Relaxed structures: amorphous Ta69Hf20Si11 oxide

A learned potential made each cell by melting and quenching, and DFT then relaxed it at 0 K.

A cell of the glass, with its volume free (Hf6O68Si3Ta20), relaxed in r2SCAN+rVV10:
97
Lattice="11.0293 0 0 0 11.0293 0 0 0 11.0293" pbc="T T T"
O 5.824 0.809 0.147
O 4.552 7.941 0.094
O 9.354 7.873 0.222
Si 7.163 1.7 0.287
Ta 6.274 4.679 0.297
O 8.179 4.781 0.257
Ta 8.845 9.903 0.27
O 6.935 6.836 0.367
O 0.927 0.942 0.474
Ta 2.713 7.617 0.538
O 8.417 0.702 0.592
Hf 0.65 5.004 0.65
Si 6.081 8.216 0.563
O 10.659 9.817 0.954
O 2.297 9.322 1.189
O 2.582 3.487 1.255
O 0.867 6.973 1.342
O 6.922 2.885 1.402
O 5.358 5.407 1.734
Ta 1.127 10.692 1.921
O 5.958 8.522 2.193
O 8.536 9.261 2.189
O 10.923 4.043 2.262
Hf 10.279 7.986 2.274
O 3.442 7.033 2.447
O 2.756 0.607 2.496
O 9.098 6.403 2.588
Ta 3.116 2.446 2.682
O 6.642 0.426 2.848
O 11.026 0.928 3.027
O 4.817 2.874 3.195
Hf 5.726 6.717 3.261
O 0.509 9.369 3.3
Hf 6.764 2.344 3.438
Ta 7.205 9.798 3.541
O 1.215 5.759 3.835
O 8.728 2.247 3.939
O 1.937 3.03 3.942
O 6.989 5.255 3.864
Ta 0.32 4.133 4.063
Ta 2.791 6.779 4.189
O 7.247 7.849 4.217
O 10.089 7.67 4.414
O 8.729 10.542 4.373
Ta 9.998 0.974 4.525
Ta 8.553 6.245 4.465
O 4.588 7.649 4.718
O 9.798 4.857 4.87
O 3.673 5.258 4.893
O 1.869 8.077 5.113
O 6.161 10.178 5.223
O 6.32 1.765 5.264
O 10.939 2.499 5.44
Ta 0.135 8.903 5.538
O 0.064 10.76 5.612
O 3.708 2.421 6.132
O 1.503 4.29 6.228
O 7.778 6.198 6.294
Hf 5.097 8.782 6.37
Ta 3.598 4.103 6.504
O 9.515 8.569 6.617
Ta 6.779 0.672 6.676
Si 0.51 3.159 6.863
O 5.505 4.524 6.885
O 3.45 9.477 7.048
O 8.541 11.006 6.994
O 7.824 2.332 7.262
O 0.9 8.708 7.306
O 5.38 7.217 7.509
O 10.259 3.776 7.601
O 6.542 9.65 7.618
Ta 6.578 5.795 7.727
O 1.206 2.098 7.82
Ta 8.413 9.249 7.913
O 5.516 1.06 7.985
O 3.25 4.357 8.424
Ta 2.199 9.403 8.531
Ta 8.754 3.121 8.605
O 8.225 4.967 8.688
O 7.995 7.487 8.792
O 1.094 10.821 9.056
O 9.262 9.962 9.433
O 10.01 1.941 9.521
O 3.697 10.21 9.54
O 5.926 5.406 9.588
Hf 4.581 0.855 9.686
Ta 0.826 1.589 9.698
O 2.102 7.992 9.791
O 2.904 1.929 9.863
O 7.41 2.563 9.962
O 1.095 3.568 10.248
Ta 3.1 3.89 10.218
O 10.408 5.658 10.349
Ta 8.659 6.373 10.304
O 4.844 3.389 10.765
O 6.985 9.376 10.93
O 2.575 5.639 10.983

A cell of the glass, with its volume free (Hf6O68Si3Ta20), relaxed in r2SCAN+rVV10:
97
Lattice="10.9258 0 0 0 10.9258 0 0 0 10.9258" pbc="T T T"
O 5.061 5.115 0.126
O 8.105 10.287 0.219
O 3.889 2.509 0.407
Ta 10.834 3.31 0.41
O 5.108 7.748 0.546
Si 6.004 6.355 0.598
Hf 1.871 10.78 0.662
O 3.659 9.764 0.982
O 1.143 1.713 1.066
O 9.404 1.806 1.252
Ta 9.536 10.736 1.31
O 6.529 1.9 1.395
O 0.294 7.393 1.506
O 0.432 10.215 2.1
O 0.49 3.745 2.236
O 6.388 6.411 2.171
Hf 3.986 8.201 2.329
O 9.099 8.97 2.366
O 2.655 0.599 2.621
O 7.742 4.099 2.609
O 3.667 6.284 2.645
Si 10.047 7.658 2.598
Ta 7.936 2.222 2.743
Ta 1.85 2.466 2.718
O 9.201 6.328 2.77
O 3.315 3.624 2.899
O 8.511 0.235 3.009
Ta 7.526 5.744 3.542
O 2.298 8.501 3.563
O 5.219 8.822 3.649
Hf 1.548 10.376 3.851
O 9.451 2.512 3.961
O 10.664 8.186 4.032
Ta 3.942 5.034 4.083
O 6.781 1.909 4.208
O 1.126 1.779 4.311
O 5.746 5.303 4.361
O 7.586 7.745 4.371
Ta 8.94 9.746 4.477
O 10.633 10.72 4.629
Si 6.269 8.608 4.83
Ta 1.203 7.12 5.012
O 2.847 6.22 5.117
O 7.051 10.032 5.058
O 8.246 5.007 5.218
O 10.922 5.762 5.198
Ta 10.325 1.721 5.443
O 3.58 3.74 5.519
O 8.721 0.502 5.62
O 2.308 10.402 5.688
O 5.11 0.261 5.991
Ta 6.804 1.193 5.991
O 0.025 3.454 6.148
O 5.553 8.081 6.167
O 9.342 8.966 6.227
Ta 9.595 4.702 6.432
O 8.653 2.58 6.607
O 5.946 2.745 6.692
O 1.024 7.838 6.652
Ta 3.502 0.154 6.912
O 0.31 1.109 7.113
O 4.984 5.396 7.1
Ta 4.298 3.612 7.258
O 3.25 1.894 7.434
O 9.746 6.379 7.399
Ta 10.232 8.271 7.697
Ta 5.579 7.048 7.784
O 7.127 0.74 7.892
O 7.209 6.318 8.198
O 8.981 4.236 8.348
O 3.643 9.918 8.311
O 0.439 9.624 8.357
O 3.011 4.453 8.524
Ta 8.61 2.228 8.565
O 9.233 0.347 8.764
Ta 0.337 0.512 8.899
O 8.78 8.481 8.933
O 6.107 8.783 8.884
O 4.143 7.261 8.991
O 4.962 3.155 9.243
Hf 7.532 10.117 9.254
Hf 8.823 6.033 9.427
O 10.798 7.004 9.49
O 10.36 2.299 9.587
O 2.024 0.651 9.721
O 7.371 2.468 9.894
Hf 4.336 9.035 9.978
O 5.569 0.102 10.155
Ta 3.46 4.207 10.317
O 2.048 8.755 10.467
O 1.556 3.754 10.6
Ta 5.597 1.905 10.676
O 10.788 10.644 10.746
O 9.813 4.784 10.85
O 7.425 6.401 10.771
Ta 1.195 7.166 10.789
O 2.555 5.963 10.917

A cell of the glass, with its volume free (Hf6O68Si3Ta20), relaxed in r2SCAN+rVV10:
97
Lattice="10.8914 0 0 0 10.8914 0 0 0 10.8914" pbc="T T T"
O 2.448 10.883 0.006
Ta 3.872 9.509 0.066
Ta 7.645 2.467 0.446
O 8.598 9.015 0.446
Ta 3.286 4.104 0.848
O 4.639 5.328 0.76
O 6.85 7.048 0.78
O 8.179 0.791 0.933
O 10.284 4.981 0.885
O 4.829 10.87 0.993
O 5.835 2.432 1.146
Hf 8.274 5.563 1.245
Hf 1.321 0.978 1.34
O 10.675 10.724 1.271
O 3.32 2.204 1.364
O 4.269 8.159 1.378
O 0.282 2.8 1.461
Si 4.741 1.398 1.733
O 8.574 3.403 1.889
Ta 5.397 6.761 2.013
Ta 8.996 10.159 1.982
O 2.562 4.687 2.38
O 6.565 5.001 2.596
O 7.132 9.995 2.653
O 2.367 10.806 2.677
O 9.626 8.582 2.929
Ta 10.308 3.841 2.968
O 9.214 5.727 3.082
O 4.865 1.253 3.32
O 6.567 7.506 3.305
O 4.195 6.439 3.472
O 9.478 0.246 3.699
O 0.617 5.293 3.661
O 1.68 7.69 3.805
O 0.673 2.643 3.882
Ta 2.485 5.957 3.946
Hf 10.465 7.107 3.861
Si 6.261 4.263 4.026
O 4.687 3.876 4.121
O 4.59 9.207 4.231
Ta 6.431 9.218 4.193
Hf 2.663 9.873 4.3
O 9.27 3.404 4.493
O 6.814 2.771 4.564
Ta 4.408 2.068 5
O 0.853 10.233 5.011
Si 10.259 10.794 5.078
O 6.732 5.292 5.206
O 7.043 10.741 5.193
O 2.775 2.987 5.332
O 3.442 0.484 5.379
Ta 8.314 2.259 5.749
O 2.702 5.751 5.738
O 10.236 1.41 5.842
O 10.471 6.953 5.799
O 7.32 8.112 5.789
Ta 0.956 2.748 5.854
O 9.449 9.762 6.028
O 0.375 4.383 6.481
O 5.385 2.123 6.689
Ta 6.866 6.455 6.68
O 4.95 6.938 6.653
Ta 7.803 10.044 6.97
O 8.446 3.429 7.083
O 8.037 0.957 7.236
O 5.853 9.722 7.233
O 1.575 1.86 7.388
O 8.628 5.965 7.436
O 2.953 8.302 7.355
Ta 10.614 6.074 7.455
Ta 3.418 5.995 7.572
O 3.833 4.23 7.907
O 6.372 4.739 8.004
O 1.603 6.256 8.124
Ta 4.836 8.526 8.212
Ta 5.315 3.012 8.325
O 6.589 7.402 8.407
O 10.635 7.733 8.457
O 1.11 10.213 8.48
Ta 1.509 8.441 8.699
O 8.199 9.339 8.692
Hf 2.308 0.898 8.985
Hf 8.199 4.444 8.966
O 10.366 4.723 8.952
O 3.797 10.057 9.016
O 4.129 6.826 9.097
O 4.013 2.077 9.311
O 6.825 2.522 9.393
O 8.569 6.431 10.047
O 9.245 2.884 10.129
Ta 7.6 8.078 10.057
O 5.627 8.894 10.079
O 1.076 1.973 10.196
O 2.234 8.367 10.41
Ta 0.112 3.687 10.511
O 1.948 4.49 10.508
O 7.305 4.435 10.822

A cell of the glass, with its volume free (Hf5O68Si4Ta20), relaxed in r2SCAN+rVV10:
97
Lattice="10.9311 0 0 0 10.9311 0 0 0 10.9311" pbc="T T T"
O 7.263 8.972 0.09
O 5.827 3.028 0.322
O 5.433 5.845 0.322
Ta 10.479 0.534 0.37
O 2.839 2.917 0.36
O 8.246 4.202 0.397
Si 8.603 8.234 0.488
O 6.131 0.36 0.74
Hf 3.636 6.895 0.677
O 4.559 8.759 0.806
O 1.662 7.679 1.069
O 0.031 4.313 1.157
O 9.673 9.242 1.259
Si 6.114 1.826 1.412
O 2.442 5.083 1.62
O 8.316 7.046 1.559
O 0.783 10.53 1.633
O 10.057 1.802 1.717
Ta 9.002 3.436 1.929
O 7.552 2.197 2.096
Ta 0.43 8.492 2.092
Hf 3.491 3.162 2.301
O 4.87 1.768 2.41
O 4.124 7.162 2.586
O 2.127 1.711 2.746
O 4.954 4.361 2.948
O 10.618 6.88 2.917
O 7.864 4.642 3.081
Hf 0.971 5.237 3.081
Ta 8.372 6.558 3.428
Ta 1.388 0.216 3.469
O 10.262 4.097 3.476
O 1.369 9.113 3.555
O 6.639 6.663 3.906
O 2.444 3.925 3.964
Si 3.819 7.191 4.106
O 2.301 6.595 4.346
O 10.833 0.681 4.369
Hf 6.119 4.65 4.384
O 8.706 8.227 4.438
O 5.17 0.019 4.522
O 6.472 2.621 4.737
O 4.16 8.588 4.894
O 8.254 10.818 4.935
O 2.604 10.916 4.936
O 4.501 6.012 5.063
O 9.032 2.626 5.165
O 8.874 5.665 5.226
Si 3.964 10.17 5.243
O 0.782 5.051 5.273
Ta 6.599 0.92 5.395
Ta 10.079 4.116 5.551
Ta 2.832 4.983 5.564
Hf 9.76 0.98 6.043
O 4.263 3.788 6.102
Ta 8.322 9.017 6.062
O 6.551 9.798 6.376
O 0.338 2.6 6.471
O 6.712 4.694 6.596
O 6.881 7.39 6.585
O 10.012 9.85 6.648
O 7.86 1.177 6.934
O 5.34 1.448 6.861
O 4.096 10.078 6.907
Ta 5.358 8.395 7.199
O 2.313 5.311 7.34
Ta 8.132 5.853 7.336
O 3.761 7.398 7.275
O 9.155 7.578 7.299
O 9.536 4.583 7.373
Ta 5.489 3.388 7.603
O 2.133 0.954 7.983
O 9.937 1.304 8.182
Ta 4.056 0.666 8.338
Ta 0.706 2.123 8.328
O 0.829 7.904 8.294
Ta 2.382 6.88 8.544
O 8.417 9.961 8.527
O 4.146 2.479 8.742
Ta 10.085 8.91 8.652
O 7.033 2.814 8.771
Ta 7.836 0.923 8.857
O 5.202 4.724 8.89
O 5.684 8.644 8.935
O 6.079 0.28 9.024
O 0.932 3.839 9.028
O 7.602 5.719 9.092
O 3.351 7.82 9.785
O 10.858 10.146 9.816
O 3.865 10.663 9.909
O 2.327 5.662 10.124
O 9.423 7.799 10.063
O 0.565 1.797 10.372
Ta 6.474 4.607 10.385
O 8.732 0.853 10.54
Ta 5.559 9.799 10.662
Ta 1.5 4.082 10.88

A cell of the glass, with its volume free (Hf6O68Si3Ta20), relaxed in r2SCAN+rVV10:
97
Lattice="10.8808 0 0 0 10.8808 0 0 0 10.8808" pbc="T T T"
O 2.343 0.023 0.006
O 4.067 4.282 0.337
O 2.25 5.913 0.301
Hf 4.724 2.392 0.629
Hf 9.411 5.907 0.551
Hf 1.274 7.717 0.632
O 8.697 2.163 0.715
O 7.961 7.262 0.655
O 3.187 8.265 0.73
O 5.7 9.622 0.722
O 0.171 0.938 0.973
O 10.429 4.02 1.137
Si 10.23 10.329 1.127
O 5.343 6.711 1.227
O 0.697 9.463 1.606
O 2.935 1.926 1.67
O 7.984 5.03 1.746
Ta 2.167 0.279 1.889
O 5.687 1.187 1.889
Hf 3.625 5.596 1.922
O 10.878 6.58 1.925
Ta 8.734 3.242 2.289
Ta 7.014 6.793 2.272
O 9.121 10.293 2.315
Ta 5.495 10.319 2.425
O 3.641 10.259 2.759
O 1.922 5.146 2.931
O 6.553 8.619 2.934
O 4.35 3.947 2.954
O 7.239 3.043 3.293
O 8.663 7.522 3.27
O 1.083 0.574 3.391
O 9.833 2.121 3.387
O 3.897 6.987 3.517
Ta 0.266 5.596 3.648
O 9.451 4.623 3.721
O 6.482 5.764 3.835
Ta 8.276 9.252 3.916
O 6.654 10.64 4.019
Ta 10.435 0.758 4.514
O 10.388 9.574 4.536
O 0.404 7.157 4.623
O 5.397 1.858 4.707
Ta 4.231 3.358 4.719
Hf 7.58 4.396 4.863
O 8.642 0.218 5.091
O 2.852 2.22 5.147
O 0.783 4.615 5.303
Ta 4.016 6.813 5.339
O 1.913 10.304 5.538
Ta 6.88 1.052 5.597
O 3.514 5.011 5.587
O 7.914 8.555 5.644
Ta 0.894 8.736 5.635
O 7.907 2.582 5.83
O 0.281 1.479 6.031
O 5.746 4.12 6.031
O 2.558 7.734 5.99
O 8.463 5.507 6.17
O 5.43 7.653 6.27
Ta 2.217 0.997 6.677
O 6.505 10.484 6.876
Ta 0.999 4.226 7.096
O 3.914 0.376 7.171
O 5.762 1.903 7.318
Ta 6.952 8.455 7.308
O 0.197 8.957 7.3
O 2.009 2.725 7.534
Si 5.736 3.509 7.577
O 10.167 4.173 7.687
Ta 8.642 5.472 8.037
O 1.892 5.47 8.198
O 7.204 6.772 8.19
O 9.869 6.855 8.169
O 8.561 9.098 8.24
O 1.584 0.189 8.34
O 7.196 3.833 8.265
Ta 5.32 0.181 8.522
O 4.473 4.017 8.457
O 6.002 9.184 8.893
Ta 10.177 8.609 8.996
O 7.131 1.02 9.232
O 3.788 9.681 9.213
O 9.867 2.268 9.405
O 4.184 6.569 9.435
Si 2.255 10.15 9.484
Ta 3.188 5.03 9.602
O 1.314 8.818 9.669
Ta 7.885 2.593 9.806
O 4.598 1.29 9.877
O 8.815 4.737 9.899
O 1.61 3.388 10.138
O 10.497 7.271 10.412
Hf 4.81 8.204 10.501
O 9.816 9.865 10.517
Ta 0.102 2.617 10.829
O 6.47 3.156 10.869

A cell of the glass, with its volume free (Hf6O68Si3Ta20), relaxed in r2SCAN+rVV10:
97
Lattice="10.8993 0 0 0 10.8993 0 0 0 10.8993" pbc="T T T"
Ta 7.669 9.369 0.063
O 7.683 5.713 0.294
O 2.759 6.705 0.285
O 10.777 0.06 0.353
O 2.388 2.305 0.542
O 10.792 3.527 0.63
Ta 4.38 7.996 0.653
O 5.939 8.967 0.799
O 7.358 0.188 0.879
Ta 1.536 0.631 1.039
O 5.953 3.575 1.089
O 10.268 5.978 1.078
O 8.661 8.319 1.218
Hf 1.472 5.495 1.365
O 8.539 3.711 1.775
Ta 6.767 5.121 1.841
O 5.41 6.45 1.822
O 2.47 10.174 1.833
O 0.991 7.297 2.319
O 0.68 1.518 2.49
Ta 10.153 2.863 2.451
O 3.759 8.09 2.547
Hf 9.844 7.417 2.595
O 9.152 1.133 2.71
O 3.04 5.461 2.74
Hf 7.052 0.579 2.794
O 10.621 9.554 2.814
O 0.74 4.241 2.891
O 8.185 5.863 3.047
Hf 1.904 8.857 3.288
O 6.015 2.193 3.36
O 6.094 9.915 3.514
Si 9.822 10.753 3.575
O 5.887 4.986 3.708
Ta 4.248 6.493 3.693
O 8.304 10.293 3.978
O 9.761 3.312 4.247
O 8.518 7.949 4.232
O 10.432 6.211 4.342
O 6.164 7.518 4.328
Si 7.161 9.024 4.443
O 2.751 7.526 4.612
O 2.148 10.414 4.633
Ta 0.413 4.362 4.81
Ta 7.406 6.127 4.814
Ta 5.802 3.166 4.942
O 4.043 3.821 4.905
O 10.491 0.292 4.975
O 0.401 8.478 4.969
O 1.304 2.83 5.491
O 7.361 1.821 5.553
O 1.984 5.241 5.583
O 7.06 4.418 5.706
O 4.448 6.34 5.696
Ta 0.879 10.111 5.917
O 7.069 9.274 6.043
Ta 10.221 7.189 6.084
O 4.745 2.08 6.36
O 10.323 5.021 6.439
O 8.337 6.648 6.393
Hf 2.887 3.5 6.51
Ta 2.763 6.861 6.53
O 2.329 8.877 6.808
O 9.839 8.881 6.987
O 0.829 6.885 7.127
Ta 7.991 1.859 7.27
O 9.349 3.091 7.549
O 1.085 0.041 7.631
O 9.242 0.446 7.678
O 3.297 5.2 7.693
Hf 8.026 9.542 7.737
O 6.699 0.317 7.87
Si 10.459 4.217 7.851
O 1.104 3.74 8.01
O 3.939 10.583 8.03
Ta 4.969 1.183 8.072
O 6.52 2.787 8.148
O 3.222 2.369 8.343
O 3.09 7.456 8.496
Ta 2.498 9.423 8.741
O 10.011 5.048 9.173
Ta 10.727 0.014 9.286
O 7.118 8.638 9.266
O 0.039 1.953 9.41
O 0.742 9.156 9.369
Ta 1.81 2.627 9.626
O 4.893 4.384 9.607
Ta 3.559 5.798 9.561
O 9.031 10.083 9.702
O 1.962 0.459 9.888
O 5.243 1.518 9.985
Ta 6.17 3.148 10.136
O 8.084 3.248 10.144
O 5.024 6.849 10.158
O 2.161 4.535 10.312
O 3.498 9.173 10.363
Ta 9.289 4.603 10.89
